Relaxed structures from a DFT study of Mg on In's site at the intrinsic stacking fault on (111) in InAs (F-43m)

They can include metastable forms, forms that only their symmetry keeps from distorting, and reference structures, such as a clean host or a free molecule. Many lattices were held, and may come from another functional. Learned potentials proposed many of the starting structures, and made any amorphous part.

A periodic cell with the fault and a point defect at one site (96 As, 95 In and 1 Mg atoms, charge -1), relaxed in r2SCAN:
192
Lattice="13.0058 -7.5089 0 0 15.0178 0 0 0 28.3332" pbc="T T T"
As 6.503 -3.755 2.647
As 10.84 -3.755 2.648
As 0 0 2.648
As 4.336 0 2.647
As 8.671 0 2.646
As 2.168 3.754 2.647
As 6.502 3.754 2.649
As 10.838 3.754 2.647
As 0 7.509 2.647
As 4.335 7.509 2.646
As 8.671 7.509 2.647
As 2.168 11.265 2.648
In 8.671 -5.006 3.536
In 6.503 -1.251 3.537
In 10.838 -1.252 3.536
In 2.168 -1.25 3.54
In 0.002 2.502 3.54
In 4.334 2.502 3.539
In 8.671 2.503 3.536
In 2.168 6.257 3.537
In 6.503 6.257 3.536
In 10.838 6.257 3.537
In 0.001 10.012 3.536
In 4.335 10.012 3.536
As 8.671 -5.006 6.188
As 6.503 -1.251 6.189
As 10.839 -1.252 6.188
As 2.168 -1.246 6.191
As 0.005 2.5 6.191
As 4.332 2.501 6.191
As 8.671 2.503 6.188
As 2.168 6.256 6.189
As 6.503 6.257 6.188
As 10.84 6.258 6.19
As 0.001 10.012 6.188
As 4.336 10.012 6.188
In 10.841 -6.255 7.08
In 4.333 -2.502 7.08
In 8.671 -2.502 7.079
In 2.169 1.252 7.106
In 6.502 1.253 7.08
In 10.839 1.252 7.077
In 0 5.003 7.08
In 4.336 5.004 7.08
In 8.672 5.007 7.079
In 2.169 8.76 7.079
In 6.504 8.76 7.077
In 0.004 12.515 7.08
As 10.843 -6.258 9.728
As 4.334 -2.499 9.728
As 8.672 -2.504 9.729
As 2.168 1.251 9.748
As 6.5 1.251 9.727
As 10.839 1.251 9.727
As 0.003 5.003 9.727
As 4.334 5.003 9.727
As 8.671 5.006 9.729
As 2.168 8.761 9.729
As 6.503 8.76 9.726
As 0.003 12.518 9.728
In 6.5 -3.753 10.618
In 10.841 -3.755 10.627
In 8.668 0.002 10.618
In 6.502 3.754 10.627
In 10.843 3.756 10.618
In 0 7.505 10.618
In 4.336 7.505 10.618
In 8.674 7.512 10.618
In 2.169 11.266 10.628
In 4.343 -0.003 10.658
In 2.169 3.763 10.658
In 13 7.505 10.659
As 10.852 -3.763 13.286
As 0.042 0.026 13.294
As 4.292 0.025 13.291
As 8.675 -0.002 13.277
As 13.004 0.004 13.278
As 2.167 3.705 13.291
As 6.488 3.746 13.285
As 10.834 3.75 13.277
As 4.336 7.513 13.277
As 8.665 7.507 13.277
As 2.167 11.279 13.286
As 6.506 11.259 13.278
In 4.348 -2.464 14.14
In 6.476 1.219 14.14
In 0.04 4.998 14.14
In 4.294 4.999 14.139
In 12.99 5.044 14.14
In 10.863 8.729 14.14
In 8.68 -2.509 14.152
Mg 2.168 1.251 14.154
In 10.838 1.251 14.161
In 8.659 4.999 14.151
In 2.167 8.773 14.152
In 6.502 8.759 14.161
As 10.848 -6.265 16.814
As 4.337 -2.489 16.814
As 8.672 -2.503 16.819
As 6.492 1.243 16.814
As 2.165 1.25 16.767
As 10.838 1.252 16.826
As 0.012 5.001 16.814
As 4.323 5.001 16.814
As 8.669 5.005 16.819
As 13.004 5.019 16.814
As 2.167 8.762 16.819
As 6.502 8.76 16.825
In 10.847 -3.758 17.682
In 6.496 -3.748 17.694
In 0.037 0.022 17.701
In 4.296 0.023 17.701
In 8.66 0.004 17.693
In 2.168 3.71 17.7
In 6.495 3.75 17.681
In 10.846 3.761 17.693
In 0.002 7.5 17.694
In 4.333 7.499 17.693
In 8.68 7.512 17.693
In 2.168 11.273 17.682
As 10.842 -3.757 20.347
As 6.498 3.752 20.347
As 2.167 11.268 20.347
As 6.505 -3.755 20.355
As 4.339 -0.002 20.362
As 8.671 -0.002 20.355
As 2.167 3.759 20.362
As 10.835 3.755 20.355
As 0 7.512 20.355
As 4.334 7.511 20.354
As 8.669 7.506 20.355
As 13.002 7.507 20.363
In 8.675 -5.006 21.232
In 6.504 -1.252 21.239
In 10.84 -1.255 21.232
In 2.168 -1.248 21.239
In 0.003 2.502 21.239
In 4.332 2.501 21.238
In 8.666 2.503 21.232
In 2.167 6.259 21.24
In 6.5 6.254 21.232
In 10.837 6.257 21.24
In 0.002 10.016 21.233
In 4.333 10.015 21.232
As 8.671 -5.007 23.894
As 2.167 -1.253 23.899
As 6.505 -1.253 23.899
As 10.839 -1.252 23.894
As -0.001 2.504 23.899
As 4.336 2.504 23.899
As 8.669 2.503 23.894
As 2.167 6.26 23.899
As 6.502 6.256 23.894
As 10.836 6.256 23.9
As 0 10.013 23.894
As 4.335 10.013 23.894
In 10.838 -6.258 24.782
In 4.336 -2.503 24.782
In 8.673 -2.504 24.781
In 2.168 1.252 24.781
In 6.503 1.251 24.782
In 10.838 1.252 24.778
In 0 5.006 24.782
In 4.335 5.006 24.782
In 8.668 5.005 24.782
In 2.168 8.763 24.781
In 6.503 8.76 24.778
In 0 12.515 24.782
As 10.838 -6.258 27.439
As 4.336 -2.504 27.439
As 8.672 -2.504 27.439
As 2.167 1.251 27.438
As 6.503 1.251 27.439
As 10.838 1.251 27.436
As 0 5.007 27.439
As 4.335 5.006 27.439
As 8.669 5.005 27.439
As 2.167 8.762 27.439
As 6.503 8.76 27.436
As -0.001 12.514 27.439
In 6.504 -3.755 28.325
In 10.839 -3.755 28.327
In 0 0 28.326
In 4.336 0 28.325
In 8.671 0 28.325
In 2.168 3.754 28.325
In 6.502 3.754 28.328
In 10.838 3.754 28.325
In 0 7.51 28.325
In 4.335 7.51 28.325
In 8.67 7.509 28.325
In 2.168 11.265 28.327

A periodic cell with the fault and a point defect at one site (96 As, 95 In and 1 Mg atoms, charge -1), relaxed in r2SCAN:
192
Lattice="13.0058 -7.5089 0 0 15.0178 0 0 0 28.3332" pbc="T T T"
In 6.502 -3.754 -0.003
In 10.839 -3.755 -0.001
In 0 0 0.001
In 4.335 0 -0.001
In 8.671 0 -0.002
In 2.167 3.754 -0.001
In 6.504 3.755 -0.003
In 10.839 3.755 -0.001
In 0 7.508 -0.003
In 4.335 7.509 -0.002
In 8.672 7.508 -0.001
In 2.168 11.264 -0.001
As 6.501 -3.753 2.649
As 6.505 3.756 2.649
As 0 7.506 2.649
As 10.841 -3.757 2.65
As 0 0 2.653
As 4.333 -0.001 2.65
As 8.671 0 2.65
As 2.166 3.752 2.65
As 10.839 3.757 2.65
As 4.335 7.509 2.65
As 8.673 7.508 2.65
As 2.167 11.266 2.65
In 8.67 -5.005 3.537
In 10.838 -1.254 3.541
In 6.501 -1.25 3.541
In 4.337 2.504 3.537
In 8.674 2.504 3.541
In 2.169 6.255 3.541
In 6.505 6.259 3.541
In 0.001 10.01 3.537
In 4.333 10.013 3.541
In 2.166 -1.25 3.553
In 0 2.501 3.553
In 10.84 6.259 3.553
As 8.67 -5.006 6.184
As 6.498 -1.25 6.192
As 10.84 -1.257 6.192
As 2.157 -1.245 6.199
As 0.001 2.491 6.199
As 4.337 2.504 6.184
As 8.675 2.506 6.192
As 2.167 6.252 6.191
As 6.509 6.259 6.192
As 10.85 6.264 6.199
As 0 10.011 6.184
As 4.332 10.016 6.192
In 10.827 -6.25 7.117
In 4.324 -2.495 7.082
In 8.667 -2.504 7.075
In 10.842 1.248 7.075
In 2.18 1.258 7.116
In 6.505 1.256 7.075
In 0.001 4.992 7.082
In 4.341 5.005 7.075
In 8.684 5.013 7.082
In 2.165 8.757 7.075
In 6.502 8.765 7.075
In 0.001 12.501 7.117
As 10.887 -6.284 9.743
As 4.323 -2.496 9.734
As 8.668 -2.5 9.726
As 2.122 1.224 9.742
As 10.838 1.249 9.726
As 6.507 1.253 9.726
As 0.001 4.991 9.734
As 4.339 5.009 9.726
As 8.684 5.013 9.734
As 2.169 8.757 9.726
As 6.501 8.762 9.726
As 0.001 12.569 9.743
In 10.826 -3.793 10.588
In 6.494 -3.749 10.602
Mg 0.003 0.001 10.616
In 4.308 0.031 10.588
In 8.672 0 10.608
In 2.181 3.715 10.588
In 6.513 3.76 10.602
In 10.88 3.764 10.588
In 0.001 7.498 10.602
In 4.336 7.509 10.608
In 8.7 7.54 10.588
In 2.128 11.272 10.588
As 0 0 13.223
As 6.502 -3.754 13.27
As 10.837 -3.768 13.263
As 4.325 0.007 13.263
As 8.671 -0.001 13.273
As 2.169 3.741 13.263
As 6.504 3.755 13.269
As 10.851 3.76 13.263
As 0 7.507 13.269
As 4.335 7.509 13.273
As 8.681 7.516 13.263
As 2.156 11.269 13.263
In 4.327 -2.499 14.137
In 8.679 -2.51 14.147
In 6.494 1.247 14.147
In 10.839 1.261 14.147
In 0 4.996 14.137
In 4.327 4.999 14.147
In 8.678 5.01 14.137
In 2.166 8.77 14.147
In 6.512 8.756 14.148
In 10.875 -6.279 14.156
In 2.13 1.23 14.157
In 0 12.557 14.157
As 10.837 -6.257 16.826
As 4.334 -2.503 16.81
As 8.671 -2.504 16.817
As 2.17 1.252 16.826
As 6.502 1.251 16.817
As 10.839 1.252 16.817
As 0 5.004 16.81
As 4.335 5.005 16.817
As 8.672 5.006 16.81
As 2.168 8.761 16.817
As 6.504 8.76 16.817
As 0 12.513 16.827
In 6.501 -3.753 17.695
In 10.84 -3.754 17.699
In 0.001 0 17.702
In 4.336 -0.002 17.699
In 8.671 0 17.696
In 2.167 3.755 17.699
In 6.506 3.756 17.695
In 10.838 3.755 17.699
In 0.001 7.506 17.695
In 4.336 7.509 17.696
In 8.672 7.507 17.7
In 2.169 11.264 17.7
As 6.503 -3.755 20.356
As 10.839 -3.753 20.359
As 0 0 20.362
As 4.336 -0.002 20.359
As 8.671 0 20.356
As 2.167 3.756 20.359
As 6.503 3.754 20.356
As 10.836 3.754 20.359
As 0 7.509 20.356
As 4.335 7.508 20.356
As 8.67 7.507 20.359
As 2.169 11.263 20.359
In 8.671 -5.006 21.24
In 2.168 -1.252 21.243
In 6.504 -1.252 21.242
In 10.839 -1.251 21.242
In 0 2.503 21.243
In 4.335 2.502 21.24
In 8.67 2.502 21.242
In 2.168 6.258 21.242
In 6.502 6.256 21.242
In 10.839 6.257 21.244
In 0 10.012 21.24
In 4.337 10.011 21.242
As 8.671 -5.006 23.898
As 2.168 -1.252 23.901
As 6.504 -1.252 23.9
As 10.838 -1.251 23.9
As 0 2.503 23.901
As 4.335 2.503 23.898
As 8.669 2.502 23.9
As 2.167 6.258 23.9
As 6.502 6.256 23.9
As 10.838 6.257 23.901
As 0 10.012 23.898
As 4.336 10.011 23.9
In 10.838 -6.257 24.787
In 4.336 -2.503 24.786
In 8.672 -2.503 24.787
In 2.168 1.251 24.787
In 6.502 1.251 24.787
In 10.838 1.252 24.787
In 0 5.006 24.787
In 4.334 5.006 24.787
In 8.671 5.006 24.787
In 2.168 8.761 24.787
In 6.504 8.759 24.787
In 0 12.514 24.787
As 10.839 -6.258 27.442
As 4.335 -2.503 27.441
As 8.671 -2.504 27.442
As 2.167 1.251 27.442
As 6.502 1.251 27.442
As 10.838 1.252 27.442
As 0 5.006 27.441
As 4.335 5.005 27.442
As 8.671 5.006 27.441
As 2.168 8.761 27.442
As 6.503 8.76 27.442
As 0 12.515 27.442

A periodic cell with the fault and a point defect at one site (96 As, 95 In and 1 Mg atoms, charge -1), relaxed in r2SCAN:
192
Lattice="13.0058 -7.5089 0 0 15.0178 0 0 0 28.3332" pbc="T T T"
As 6.504 -3.755 2.646
As 10.839 -3.755 2.645
As 0 0 2.646
As 4.336 0 2.645
As 8.671 0 2.643
As 2.168 3.754 2.645
As 6.502 3.754 2.646
As 10.838 3.754 2.645
As 0 7.51 2.646
As 4.336 7.509 2.643
As 8.671 7.508 2.645
As 2.168 11.263 2.645
In 8.672 -5.007 3.533
In 2.169 -1.252 3.532
In 6.504 -1.251 3.532
In 10.838 -1.251 3.532
In 0.001 2.503 3.532
In 4.335 2.502 3.533
In 8.671 2.502 3.532
In 2.169 6.258 3.532
In 6.503 6.258 3.532
In 10.839 6.257 3.532
In 0.001 10.013 3.533
In 4.336 10.011 3.532
As 8.672 -5.007 6.188
As 2.167 -1.252 6.187
As 6.503 -1.252 6.186
As 10.838 -1.252 6.186
As 0 2.502 6.187
As 4.334 2.502 6.188
As 8.671 2.503 6.186
As 2.168 6.257 6.186
As 6.503 6.257 6.186
As 10.839 6.257 6.187
As 0 10.013 6.188
As 4.335 10.011 6.186
In 10.84 -6.258 7.079
In 4.335 -2.503 7.075
In 8.671 -2.503 7.075
In 2.167 1.251 7.079
In 6.503 1.251 7.075
In 10.839 1.251 7.075
In 0 5.005 7.075
In 4.336 5.006 7.075
In 8.671 5.006 7.075
In 2.168 8.76 7.075
In 6.503 8.76 7.075
In 0 12.516 7.079
As 10.842 -6.26 9.73
As 4.334 -2.503 9.726
As 8.67 -2.504 9.726
As 2.164 1.249 9.73
As 6.502 1.251 9.726
As 10.839 1.251 9.726
As 0 5.004 9.726
As 4.335 5.005 9.726
As 8.671 5.006 9.726
As 2.167 8.76 9.727
As 6.503 8.761 9.726
As 0 12.519 9.73
In 6.502 -3.754 10.622
In 10.838 -3.756 10.623
In 0 0 10.649
In 4.334 0.001 10.623
In 8.671 0 10.62
In 2.168 3.753 10.623
In 6.504 3.755 10.622
In 10.84 3.755 10.623
In 0 7.507 10.622
In 4.336 7.509 10.62
In 8.672 7.51 10.622
In 2.166 11.264 10.623
As 6.501 -3.754 13.28
As 10.839 -3.758 13.277
As 0 0 13.299
As 4.331 0 13.278
As 8.67 0 13.277
As 2.166 3.751 13.277
As 6.503 3.755 13.28
As 10.84 3.757 13.277
As -0.001 7.507 13.28
As 4.335 7.509 13.277
As 8.674 7.509 13.277
As 2.165 11.266 13.278
In 10.83 -6.254 14.208
In 4.332 -2.503 14.177
In 8.673 -2.505 14.169
In 6.499 1.249 14.169
In 2.174 1.255 14.208
In 10.837 1.255 14.169
In -0.001 5.003 14.177
In 4.331 5.004 14.169
In 8.672 5.006 14.177
In 2.167 8.763 14.169
In 6.505 8.757 14.168
In -0.001 12.506 14.208
As 10.881 -6.282 16.843
As 4.321 -2.495 16.835
As 8.667 -2.499 16.828
As 2.126 1.227 16.843
As 10.838 1.247 16.828
As 6.508 1.253 16.828
As 0 4.99 16.835
As 4.34 5.009 16.828
As 8.685 5.014 16.835
As 2.169 8.755 16.828
As 6.499 8.762 16.828
As 0 12.563 16.843
In 10.824 -3.792 17.684
In 6.492 -3.748 17.698
Mg 0.001 0.001 17.694
In 4.31 0.032 17.684
In 8.672 0 17.705
In 2.183 3.716 17.684
In 6.515 3.761 17.698
In 10.879 3.762 17.684
In 0.001 7.496 17.698
In 4.336 7.509 17.705
In 8.697 7.54 17.684
In 2.128 11.27 17.684
As 0.001 0 20.298
As 6.505 -3.755 20.358
As 10.849 -3.762 20.351
As 4.325 -0.005 20.351
As 8.671 0 20.362
As 2.158 3.748 20.351
As 6.502 3.754 20.358
As 10.84 3.767 20.351
As 0 7.51 20.358
As 4.336 7.509 20.362
As 8.682 7.504 20.351
As 2.167 11.276 20.351
In 8.679 -5.01 21.227
In 10.841 -1.262 21.23
In 2.129 -1.228 21.234
In 6.493 -1.247 21.23
In 0.001 2.457 21.234
In 4.328 2.498 21.227
In 8.68 2.51 21.23
In 2.167 6.247 21.23
In 6.514 6.262 21.23
In 10.879 6.281 21.234
In 0.001 10.021 21.227
In 4.328 10.019 21.23
As 8.673 -5.007 23.891
As 2.172 -1.254 23.898
As 6.504 -1.253 23.893
As 10.84 -1.251 23.893
As 0.001 2.507 23.898
As 4.334 2.501 23.891
As 8.67 2.503 23.893
As 2.168 6.258 23.893
As 6.503 6.256 23.893
As 10.835 6.255 23.898
As 0.001 10.015 23.891
As 4.337 10.012 23.893
In 10.842 -6.259 24.777
In 4.337 -2.503 24.779
In 8.673 -2.505 24.774
In 2.165 1.25 24.777
In 6.502 1.251 24.774
In 10.84 1.253 24.774
In 0.001 5.006 24.779
In 4.335 5.004 24.774
In 8.671 5.006 24.779
In 2.168 8.763 24.774
In 6.506 8.76 24.774
In 0.001 12.519 24.777
As 10.839 -6.258 27.438
As 4.338 -2.504 27.439
As 8.672 -2.504 27.435
As 2.169 1.251 27.437
As 6.503 1.251 27.434
As 10.839 1.252 27.434
As 0.001 5.008 27.439
As 4.336 5.005 27.434
As 8.67 5.004 27.439
As 2.168 8.76 27.434
As 6.504 8.76 27.435
As 0.001 12.514 27.437
In 6.505 -3.755 28.322
In 10.84 -3.755 28.321
In 0.001 0 28.322
In 4.337 0 28.321
In 8.672 0 28.318
In 2.169 3.754 28.321
In 6.503 3.754 28.322
In 10.839 3.754 28.321
In 0.001 7.51 28.322
In 4.336 7.509 28.318
In 8.672 7.508 28.321
In 2.169 11.263 28.321

A periodic cell with the fault and a point defect at one site (96 As, 95 In and 1 Mg atoms, charge -1), relaxed in r2SCAN:
192
Lattice="13.0058 -7.5089 0 0 15.0178 0 0 0 28.3332" pbc="T T T"
As 6.505 -3.755 2.638
As 10.84 -3.757 2.636
As 4.34 -0.003 2.643
As 8.672 -0.002 2.638
As 2.168 3.759 2.643
As 6.5 3.752 2.635
As 10.836 3.754 2.638
As 0.001 7.51 2.637
As 4.335 7.51 2.637
As 8.669 7.507 2.638
As 13.002 7.506 2.643
As 2.167 11.266 2.636
In 8.673 -5.007 3.518
In 6.505 -1.253 3.523
In 10.84 -1.254 3.518
In 2.168 -1.248 3.521
In 0.004 2.501 3.521
In 4.332 2.501 3.521
In 8.668 2.502 3.518
In 2.168 6.259 3.523
In 6.501 6.255 3.518
In 10.837 6.257 3.523
In 0.001 10.014 3.518
In 4.335 10.014 3.518
As 8.671 -5.007 6.179
As 2.168 -1.253 6.182
As 6.505 -1.253 6.183
As 10.839 -1.252 6.179
As 0 2.503 6.182
As 4.337 2.503 6.181
As 8.671 2.502 6.179
As 2.168 6.259 6.183
As 6.503 6.257 6.179
As 10.837 6.256 6.183
As 0 10.012 6.179
As 4.336 10.012 6.179
In 10.839 -6.258 7.065
In 4.336 -2.503 7.065
In 8.673 -2.504 7.066
In 2.169 1.252 7.065
In 6.504 1.251 7.065
In 10.839 1.251 7.064
In 0.001 5.006 7.065
In 4.336 5.006 7.065
In 8.67 5.005 7.066
In 2.169 8.762 7.066
In 6.504 8.76 7.064
In 0.001 12.514 7.065
As 10.838 -6.258 9.722
As 4.336 -2.503 9.722
As 8.672 -2.503 9.723
As 2.168 1.251 9.721
As 6.504 1.251 9.722
As 10.839 1.251 9.721
As 0 5.006 9.722
As 4.336 5.006 9.722
As 8.67 5.005 9.723
As 2.168 8.761 9.723
As 6.504 8.76 9.721
As 0 12.514 9.722
In 6.504 -3.755 10.614
In 10.84 -3.755 10.615
In 0.001 0 10.613
In 4.336 0 10.613
In 8.672 0 10.614
In 2.168 3.754 10.613
In 6.503 3.754 10.616
In 10.839 3.754 10.614
In 0.001 7.509 10.614
In 4.336 7.509 10.614
In 8.671 7.509 10.614
In 2.168 11.264 10.615
As 6.503 -3.755 13.276
As 10.839 -3.755 13.276
As 0.001 0 13.275
As 4.335 0 13.274
As 8.671 0.001 13.275
As 2.168 3.754 13.274
As 6.503 3.754 13.277
As 10.839 3.754 13.276
As 0 7.509 13.276
As 4.336 7.509 13.275
As 8.671 7.51 13.276
As 2.168 11.263 13.276
In 10.839 -6.258 14.17
In 4.335 -2.502 14.169
In 8.67 -2.503 14.168
In 2.168 1.251 14.171
In 6.502 1.25 14.17
In 10.838 1.251 14.17
In 0.001 5.005 14.169
In 4.334 5.005 14.17
In 8.671 5.006 14.168
In 2.168 8.759 14.168
In 6.503 8.76 14.17
In 0 12.516 14.17
As 10.842 -6.258 16.829
As 4.336 -2.5 16.828
As 8.669 -2.501 16.827
As 2.168 1.252 16.829
As 6.501 1.251 16.828
As 10.839 1.252 16.83
As 0.003 5.005 16.828
As 4.334 5.004 16.828
As 8.674 5.008 16.827
As 2.169 8.758 16.827
As 6.504 8.761 16.83
As 0.001 12.518 16.829
In 6.502 -3.753 17.718
In 10.838 -3.753 17.713
In 0.003 0.002 17.73
In 4.334 0.002 17.729
In 8.669 0.002 17.719
In 2.169 3.752 17.729
In 6.506 3.756 17.713
In 10.842 3.756 17.719
In 0.001 7.507 17.718
In 4.337 7.507 17.719
In 8.674 7.511 17.719
In 2.169 11.262 17.713
As 6.499 -3.751 20.368
As 10.837 -3.753 20.361
As 0.011 0.007 20.375
As 4.325 0.007 20.374
As 8.666 0.002 20.369
As 2.168 3.743 20.375
As 6.504 3.756 20.361
As 10.842 3.758 20.369
As 0.001 7.504 20.369
As 4.335 7.504 20.369
As 8.676 7.511 20.369
As 2.168 11.263 20.361
In 8.67 -5.001 21.252
In 12.994 -4.998 21.292
In 10.834 -1.252 21.253
In 6.491 -1.244 21.258
In 4.347 2.51 21.291
In 8.672 2.508 21.252
In 2.168 6.244 21.258
In 6.508 6.257 21.252
In 10.851 6.265 21.258
In 0.004 10.009 21.252
In 4.332 10.009 21.252
In 2.169 13.754 21.292
As 8.668 -5.004 23.905
As 2.169 -1.199 23.919
As 6.49 -1.244 23.909
As 10.836 -1.249 23.906
As 0.047 2.476 23.921
As 4.29 2.475 23.918
As 8.674 2.504 23.905
As 2.167 6.243 23.91
As 6.506 6.259 23.905
As 10.851 6.264 23.91
As 0 10.009 23.905
As 4.336 10.008 23.905
In 10.866 -6.228 24.762
In 8.66 -2.496 24.776
In 12.995 -2.542 24.762
Mg 2.17 1.251 24.779
In 6.475 1.281 24.761
In 10.839 1.252 24.782
In 4.347 4.967 24.761
In 8.683 5.013 24.776
In 2.169 8.747 24.776
In 6.504 8.76 24.782
In 0.04 12.524 24.762
In 4.296 12.524 24.761
As 10.848 -6.263 27.429
As 4.334 -2.492 27.429
As 8.672 -2.505 27.436
As 2.168 1.25 27.382
As 6.493 1.245 27.428
As 10.838 1.251 27.44
As 0.01 4.999 27.43
As 4.325 4.999 27.428
As 8.668 5.004 27.436
As 2.168 8.762 27.436
As 6.503 8.76 27.44
As 0.001 12.526 27.429
In 10.847 -3.76 28.305
In 6.495 -3.748 28.308
In 0.038 0.022 28.313
In 4.298 0.021 28.313
In 8.661 0.003 28.308
In 2.168 3.709 28.313
In 6.494 3.748 28.303
In 10.847 3.761 28.309
In 0.002 7.498 28.308
In 4.334 7.498 28.308
In 8.68 7.512 28.308
In 2.168 11.273 28.305

A periodic cell with the fault and a point defect at one site (96 As, 95 In and 1 Mg atoms, charge -1), relaxed in r2SCAN:
192
Lattice="13.0058 -7.5089 0 0 15.0178 0 0 0 28.3332" pbc="T T T"
As 6.504 -3.754 2.642
As 10.848 -3.761 2.634
As 0 0 2.589
As 4.324 -0.004 2.634
As 8.671 0.001 2.645
As 2.158 3.748 2.635
As 6.502 3.754 2.642
As 10.84 3.767 2.635
As 0 7.511 2.642
As 4.335 7.51 2.645
As 8.682 7.504 2.635
As 2.167 11.276 2.634
In 8.679 -5.01 3.511
In 10.84 -1.261 3.514
In 2.13 -1.228 3.52
In 6.493 -1.247 3.514
In 0 2.459 3.52
In 4.328 2.499 3.511
In 8.68 2.51 3.514
In 2.167 6.247 3.514
In 6.513 6.262 3.514
In 10.877 6.28 3.52
In 0.001 10.022 3.511
In 4.327 10.019 3.514
As 8.673 -5.007 6.175
As 2.172 -1.254 6.183
As 6.503 -1.252 6.177
As 10.839 -1.25 6.177
As 0 2.508 6.183
As 4.333 2.502 6.175
As 8.67 2.504 6.177
As 2.167 6.259 6.177
As 6.503 6.257 6.177
As 10.834 6.255 6.183
As 0 10.015 6.175
As 4.337 10.013 6.177
In 10.842 -6.259 7.061
In 4.337 -2.503 7.063
In 8.672 -2.504 7.057
In 2.165 1.25 7.061
In 6.501 1.252 7.058
In 10.839 1.254 7.058
In 0.001 5.008 7.063
In 4.334 5.005 7.057
In 8.67 5.006 7.063
In 2.168 8.763 7.057
In 6.505 8.761 7.058
In 0 12.519 7.061
As 10.838 -6.257 9.72
As 4.337 -2.503 9.722
As 8.671 -2.503 9.717
As 2.168 1.252 9.72
As 6.503 1.252 9.718
As 10.838 1.252 9.717
As 0 5.008 9.722
As 4.335 5.006 9.717
As 8.669 5.005 9.722
As 2.168 8.761 9.717
As 6.503 8.761 9.718
As 0 12.515 9.72
In 6.505 -3.755 10.61
In 10.838 -3.754 10.609
In 0 0.001 10.609
In 4.336 0.001 10.609
In 8.671 0 10.607
In 2.168 3.755 10.609
In 6.502 3.754 10.61
In 10.839 3.755 10.609
In 0 7.511 10.609
In 4.336 7.509 10.607
In 8.671 7.509 10.609
In 2.168 11.264 10.609
As 6.503 -3.754 13.274
As 10.837 -3.754 13.273
As -0.001 0 13.274
As 4.335 0.001 13.273
As 8.67 0 13.272
As 2.168 3.755 13.273
As 6.502 3.754 13.274
As 10.838 3.754 13.273
As 0 7.51 13.274
As 4.335 7.509 13.272
As 8.67 7.51 13.273
As 2.167 11.263 13.273
In 10.837 -6.257 14.165
In 4.334 -2.503 14.163
In 8.67 -2.502 14.165
In 2.167 1.252 14.165
In 6.502 1.251 14.165
In 10.837 1.251 14.165
In -0.001 5.006 14.163
In 4.334 5.006 14.165
In 8.67 5.006 14.163
In 2.167 8.761 14.165
In 6.502 8.76 14.165
In -0.001 12.515 14.165
As 10.838 -6.257 16.826
As 4.334 -2.502 16.824
As 8.671 -2.502 16.827
As 2.167 1.252 16.826
As 6.503 1.252 16.827
As 10.838 1.252 16.827
As 0 5.005 16.824
As 4.335 5.007 16.827
As 8.672 5.007 16.825
As 2.168 8.761 16.827
As 6.503 8.761 16.827
As 0 12.516 16.826
In 6.501 -3.753 17.713
In 10.839 -3.754 17.716
In 0 0.001 17.717
In 4.335 0.001 17.716
In 8.671 0.001 17.716
In 2.167 3.755 17.716
In 6.505 3.756 17.713
In 10.838 3.756 17.716
In 0 7.508 17.713
In 4.335 7.51 17.716
In 8.671 7.51 17.716
In 2.168 11.265 17.716
As 6.5 -3.752 20.364
As 10.84 -3.756 20.367
As -0.001 0.001 20.368
As 4.332 0 20.367
As 8.67 0 20.367
As 2.165 3.753 20.366
As 6.505 3.757 20.364
As 10.839 3.758 20.367
As 0 7.506 20.364
As 4.335 7.509 20.367
As 8.673 7.509 20.366
As 2.166 11.267 20.367
In 8.668 -5.004 21.252
In 10.838 -1.253 21.257
In 2.165 -1.25 21.268
In 6.501 -1.249 21.257
In 0 2.501 21.268
In 4.337 2.505 21.252
In 8.673 2.505 21.256
In 2.168 6.255 21.256
In 6.505 6.26 21.257
In 10.84 6.259 21.268
In 0 10.01 21.252
In 4.333 10.014 21.257
As 8.669 -5.005 23.9
As 10.839 -1.257 23.907
As 2.156 -1.245 23.914
As 6.497 -1.249 23.908
As 0 2.49 23.915
As 4.337 2.504 23.9
As 8.675 2.507 23.907
As 2.167 6.252 23.907
As 6.508 6.26 23.908
As 10.849 6.264 23.915
As 0 10.01 23.9
As 4.33 10.016 23.907
In 10.826 -6.25 24.832
In 4.323 -2.495 24.798
In 8.665 -2.504 24.792
In 10.842 1.248 24.792
In 2.18 1.259 24.832
In 6.505 1.257 24.792
In 0 4.992 24.798
In 4.341 5.005 24.792
In 8.683 5.013 24.798
In 2.164 8.757 24.792
In 6.501 8.766 24.792
In 0 12.501 24.832
As 4.321 -2.494 27.45
As 8.667 -2.5 27.444
As 10.839 1.248 27.444
As 6.507 1.254 27.444
As 0 4.99 27.45
As 4.339 5.009 27.444
As 8.685 5.015 27.45
As 2.168 8.756 27.444
As 6.499 8.763 27.444
As 10.884 -6.284 27.46
As 2.122 1.225 27.46
As 0 12.568 27.459
In 10.825 -3.793 28.3
In 6.49 -3.746 28.314
Mg 0.001 0 28.321
In 4.308 0.032 28.3
In 8.671 0.001 28.32
In 2.181 3.716 28.3
In 6.516 3.762 28.314
In 10.879 3.764 28.3
In 0 7.495 28.314
In 4.336 7.509 28.32
In 8.698 7.54 28.3
In 2.127 11.272 28.3
